Relaxed structures: P63/mmc Re(0001) on F-43m CdS(111)A

9 cells of Re(0001) on 4 of CdS(111)A, with [1-210] along [10-1]; the film is strained by +0.4% and +0.4% in the plane and −0.2% along its normal. The learned potential PET-MAD placed the film on the substrate, for up to three pairs of terminations. DFT then relaxed up to 6 Å on each side of the interface, with the rest of the substrate held and the rest of the film rigid, and the same atoms of each slab alone.

The interface (Cd28Re54S28), relaxed in r2SCAN+rVV10:
110
Lattice="8.2902 0 0 -4.1451 7.1795 0 0 0 50.4" pbc="T T F"
Cd 2.061 1.176 7.661
S 2.071 5.981 8.477
S 0.082 2.338 8.647
S 4.052 2.338 8.627
S -2.072 6.07 8.656
Cd 6.21 3.574 9.278
Cd 2.069 3.78 9.583
Cd 0.167 7.077 9.589
Cd 3.975 7.074 9.595
S 6.218 3.588 11.89
S 2.072 3.595 12.092
S 0.005 7.177 12.096
S 4.141 7.179 12.099
Cd 2.072 1.197 12.875
Cd 6.218 1.197 12.875
Cd 0 4.786 12.875
Cd 4.145 4.786 12.875
S 2.072 1.197 15.413
S 6.218 1.197 15.413
S 0 4.786 15.413
S 4.145 4.786 15.413
Cd 0 2.393 16.259
Cd 4.145 2.393 16.259
Cd -2.073 5.983 16.259
Cd 2.072 5.983 16.259
S 0 2.393 18.797
S 4.145 2.393 18.797
S -2.073 5.983 18.797
S 2.072 5.983 18.797
Cd 0 0 19.644
Cd 4.145 0 19.644
Cd -2.073 3.59 19.644
Cd 2.072 3.59 19.644
S 0 0 22.182
S 4.145 0 22.182
S -2.073 3.59 22.182
S 2.072 3.59 22.182
Cd 2.072 1.197 23.028
Cd 6.218 1.197 23.028
Cd 0 4.786 23.028
Cd 4.145 4.786 23.028
S 4.189 4.813 25.534
S 6.183 1.188 25.553
S 2.024 1.292 25.58
S 0.072 4.701 25.584
Cd -1.97 6.035 25.875
Cd 4.164 2.411 26.471
Cd 2.107 6.006 26.463
Cd -0.097 2.336 26.744
Cd 3.839 2.931 29.134
Cd 2.396 5.51 29.137
Cd -0.293 2.234 29.406
S 2.291 0.817 30.113
S 5.448 0.761 30.142
S -0.216 5.177 30.124
S 5.034 5.303 30.137
Re -1.71 6.207 31.688
Re 3.836 1.489 31.816
Re 1.121 6.188 31.83
Re 5.195 3.778 31.95
Re 3.789 6.211 31.95
Re 1.037 1.447 31.975
Re 6.649 1.458 31.997
Re -0.312 3.773 31.982
Re 2.442 3.815 31.997
Re 2.456 0.62 33.986
Re 5.196 0.627 34.019
Re 3.823 3.024 34.048
Re -3.078 5.417 33.984
Re -0.327 5.434 33.997
Re 2.444 5.41 34.047
Re -0.303 0.609 34.106
Re -1.71 3.039 34.113
Re 1.081 3.034 34.068
Re 1.049 1.435 36.335
Re 3.804 1.431 36.329
Re 6.569 1.433 36.348
Re -0.331 3.841 36.337
Re 2.433 3.835 36.341
Re 5.186 3.838 36.334
Re -1.721 6.227 36.331
Re 1.039 6.219 36.321
Re 3.805 6.211 36.335
Re -0.331 0.636 38.496
Re 2.432 0.636 38.496
Re 5.196 0.636 38.496
Re -1.713 3.029 38.496
Re 1.05 3.029 38.496
Re 3.814 3.029 38.496
Re -3.095 5.422 38.496
Re -0.331 5.422 38.496
Re 2.432 5.422 38.496
Re 1.05 1.434 40.754
Re 3.813 1.434 40.754
Re 6.577 1.434 40.754
Re -0.332 3.827 40.754
Re 2.432 3.827 40.754
Re 5.195 3.827 40.754
Re -1.713 6.22 40.754
Re 1.05 6.22 40.754
Re 3.813 6.22 40.754
Re -0.332 0.636 42.861
Re 2.431 0.636 42.861
Re 5.195 0.636 42.861
Re -1.714 3.029 42.861
Re 1.05 3.029 42.861
Re 3.813 3.029 42.861
Re -3.095 5.422 42.861
Re -0.332 5.422 42.861
Re 2.431 5.422 42.861

The strained slab of P63/mmc Re(0001) alone (Re54), relaxed in r2SCAN+rVV10:
54
Lattice="8.2902 0 0 -4.1451 7.1795 0 0 0 24" pbc="T T F"
Re 1.095 1.423 6.555
Re 3.858 1.423 6.555
Re 6.621 1.423 6.555
Re -0.287 3.816 6.555
Re 2.476 3.816 6.555
Re 5.24 3.816 6.555
Re -1.669 6.209 6.555
Re 1.095 6.209 6.555
Re 3.858 6.209 6.555
Re -0.3 0.632 8.636
Re 2.464 0.632 8.636
Re 5.227 0.632 8.636
Re -1.681 3.026 8.636
Re 1.082 3.026 8.636
Re 3.845 3.026 8.636
Re -3.063 5.419 8.636
Re -0.3 5.419 8.636
Re 2.464 5.419 8.636
Re 1.09 1.425 10.937
Re 3.854 1.425 10.937
Re 6.617 1.425 10.937
Re -0.291 3.818 10.937
Re 2.472 3.818 10.937
Re 5.235 3.818 10.937
Re -1.673 6.212 10.937
Re 1.09 6.212 10.937
Re 3.854 6.212 10.937
Re -0.305 0.635 13.102
Re 2.458 0.635 13.102
Re 5.222 0.635 13.102
Re -1.687 3.028 13.102
Re 1.077 3.028 13.102
Re 3.84 3.028 13.102
Re -3.068 5.422 13.102
Re -0.305 5.422 13.102
Re 2.458 5.422 13.102
Re 1.076 1.433 15.359
Re 3.84 1.433 15.359
Re 6.603 1.433 15.359
Re -0.305 3.826 15.359
Re 2.458 3.826 15.359
Re 5.221 3.826 15.359
Re -1.687 6.22 15.359
Re 1.076 6.22 15.359
Re 3.84 6.22 15.359
Re -0.306 0.636 17.466
Re 2.458 0.636 17.466
Re 5.221 0.636 17.466
Re -1.687 3.029 17.466
Re 1.076 3.029 17.466
Re 3.839 3.029 17.466
Re -3.069 5.422 17.466
Re -0.306 5.422 17.466
Re 2.458 5.422 17.466

The interface (Cd28Re54S28), relaxed in r2SCAN+rVV10:
110
Lattice="8.2902 0 0 -4.1451 7.1795 0 0 0 48" pbc="T T F"
S 4.142 2.344 6.511
S -2.031 6.013 6.514
S 2.023 6.007 6.511
Cd 4.143 0.003 7.465
Cd 2.458 3.814 7.506
Cd 5.827 3.816 7.501
Cd 4.139 6.735 7.503
S -0.002 0.014 9.994
S 4.142 0 10.03
S -2.066 3.585 9.993
S 2.059 3.585 9.996
Cd 2.086 1.189 10.836
Cd 6.199 1.188 10.835
Cd -0.005 4.804 10.835
Cd 4.142 4.788 10.854
S 2.072 1.197 13.377
S 6.218 1.197 13.377
S 0 4.786 13.377
S 4.145 4.786 13.377
Cd 0 2.393 14.223
Cd 4.145 2.393 14.223
Cd -2.073 5.983 14.223
Cd 2.072 5.983 14.223
S 0 2.393 16.762
S 4.145 2.393 16.762
S -2.073 5.983 16.762
S 2.072 5.983 16.762
Cd 0 0 17.608
Cd 4.145 0 17.608
Cd -2.073 3.59 17.608
Cd 2.072 3.59 17.608
S 0 0 20.146
S 4.145 0 20.146
S -2.073 3.59 20.146
S 2.072 3.59 20.146
Cd 2.072 1.197 20.992
Cd 6.218 1.197 20.992
Cd 0 4.786 20.992
Cd 4.145 4.786 20.992
S 2.072 1.197 23.53
S 6.218 1.197 23.53
S 0 4.786 23.53
S 4.145 4.786 23.53
Cd 2.074 5.982 24.247
Cd -0.003 2.395 24.393
Cd 4.152 2.396 24.399
Cd -2.071 5.975 24.4
S 2.059 6 26.78
S -0.051 2.43 26.916
S 4.187 2.438 26.926
S -2.084 5.937 26.927
Cd 2.063 3.73 27.834
Cd 0.094 7.133 27.83
Cd 4.026 7.13 27.838
Cd -2.069 3.597 27.964
S 2.069 1.211 29.025
Re 0.622 0.362 30.634
Re 3.518 0.375 30.638
Re 6.218 0.41 30.591
Re -0.681 2.8 30.596
Re 4.832 2.796 30.583
Re 2.081 2.889 30.633
Re -2.066 5.206 30.582
Re 0.693 5.199 30.591
Re 3.449 5.201 30.586
Re -2.054 3.592 32.647
Re -0.688 1.21 32.721
Re 2.086 1.202 32.719
Re 4.857 1.216 32.717
Re 0.692 3.6 32.721
Re 3.491 3.594 32.72
Re -3.428 5.968 32.721
Re -0.685 5.975 32.717
Re 2.083 5.99 32.669
Re 0.709 0.401 35.007
Re 3.471 0.403 35.005
Re 6.237 0.4 35.016
Re -0.674 2.796 35.013
Re 2.091 2.795 35.007
Re 4.856 2.798 35.01
Re -2.056 5.186 35.011
Re 0.712 5.188 35.015
Re 3.469 5.19 35.018
Re -0.655 1.19 37.173
Re 2.108 1.19 37.173
Re 4.871 1.19 37.173
Re -2.037 3.583 37.173
Re 0.726 3.583 37.173
Re 3.49 3.583 37.173
Re -3.419 5.976 37.173
Re -0.656 5.976 37.173
Re 2.108 5.976 37.173
Re 0.726 0.393 39.431
Re 3.49 0.393 39.431
Re 6.253 0.393 39.431
Re -0.655 2.786 39.431
Re 2.108 2.786 39.431
Re 4.871 2.786 39.431
Re -2.037 5.179 39.431
Re 0.726 5.179 39.431
Re 3.49 5.179 39.431
Re -0.656 1.19 41.538
Re 2.108 1.19 41.538
Re 4.871 1.19 41.538
Re -2.037 3.584 41.538
Re 0.726 3.584 41.538
Re 3.489 3.584 41.538
Re -3.419 5.977 41.538
Re -0.656 5.977 41.538
Re 2.108 5.977 41.538
